Relaxed structures: CrHfF6

Hydrostatic pressure was applied to CrHfF6. The atoms and the lattice relaxed at each pressure.

CrHfF6 (I4/mmm), spin-polarized, relaxed in LDA (GPAW):
{"group": "I4/mmm", "cell": {"a": 5.571, "c": 8.41}, "sites": [["Cr", "2a", 0, 0, 0], ["F", "4e", 0, 0, 0.2667], ["F", "8h", 0.2471, 0.2471, 0], ["Hf", "2b", 0, 0, 0.5]]}

CrHfF6 (I4/mmm), at 3 GPa, spin-polarized, relaxed in PBEsol (VASP):
{"group": "I4/mmm", "cell": {"a": 5.581, "c": 8.375}, "sites": [["Cr", "2a", 0, 0, 0], ["F", "4e", 0, 0, 0.2661], ["F", "8h", 0.2483, 0.2483, 0], ["Hf", "2b", 0, 0, 0.5]]}

CrHfF6 (I4/mmm), at 3 GPa, spin-polarized, relaxed in LDA (GPAW):
{"group": "I4/mmm", "cell": {"a": 5.531, "c": 8.243}, "sites": [["Cr", "2a", 0, 0, 0], ["F", "4e", 0, 0, 0.2627], ["F", "8h", 0.2471, 0.2471, 0], ["Hf", "2b", 0, 0, 0.5]]}

CrHfF6 (I4/mmm), at 6 GPa, spin-polarized, relaxed in PBEsol (VASP):
{"group": "I4/mmm", "cell": {"a": 5.537, "c": 8.249}, "sites": [["Cr", "2a", 0, 0, 0], ["F", "4e", 0, 0, 0.2634], ["F", "8h", 0.2479, 0.2479, 0], ["Hf", "2b", 0, 0, 0.5]]}

CrHfF6 (I4/mmm), at 9 GPa, spin-polarized, relaxed in PBEsol (VASP):
{"group": "I4/mmm", "cell": {"a": 5.503, "c": 8.129}, "sites": [["Cr", "2a", 0, 0, 0], ["F", "4e", 0, 0, 0.2606], ["F", "8h", 0.2479, 0.2479, 0], ["Hf", "2b", 0, 0, 0.5]]}
